Relaxed crystal structures

AlSi2ON3 (P21/m), relaxed in r2SCAN:
{"group": "P2_1/m", "cell": {"a": 7.632, "b": 2.927, "c": 7.893, "beta": 121.11}, "sites": [["Al", "2e", 0.1797, 0.25, 0.7715], ["Si", "2e", 0.2442, 0.25, 0.4189], ["Si", "2e", 0.6043, 0.25, 0.8228], ["N", "2e", 0.3171, 0.25, 0.04], ["O", "2e", 0.9844, 0.25, 0.3186], ["N", "2e", 0.7075, 0.25, 0.6678], ["N", "2e", 0.3418, 0.25, 0.6656]]}

AlSi2ON3 (P21/m), relaxed in PBEsol:
{"group": "P2_1/m", "cell": {"a": 7.648, "b": 2.932, "c": 7.918, "beta": 121.05}, "sites": [["Al", "2e", 0.1781, 0.25, 0.7708], ["Si", "2e", 0.2469, 0.25, 0.42], ["Si", "2e", 0.6035, 0.25, 0.8237], ["N", "2e", 0.3169, 0.25, 0.0392], ["O", "2e", 0.9863, 0.25, 0.3188], ["N", "2e", 0.7049, 0.25, 0.6669], ["N", "2e", 0.3412, 0.25, 0.6661]]}

BeSiPON3 (P21/m), relaxed in r2SCAN:
{"group": "P2_1/m", "cell": {"a": 7.374, "b": 2.791, "c": 7.547, "beta": 121.43}, "sites": [["Be", "2e", 0.1782, 0.25, 0.7672], ["Si", "2e", 0.2231, 0.25, 0.4039], ["P", "2e", 0.5909, 0.25, 0.8217], ["N", "2e", 0.3297, 0.25, 0.0376], ["O", "2e", 0.9662, 0.25, 0.3027], ["N", "2e", 0.7083, 0.25, 0.6832], ["N", "2e", 0.3383, 0.25, 0.6655]]}
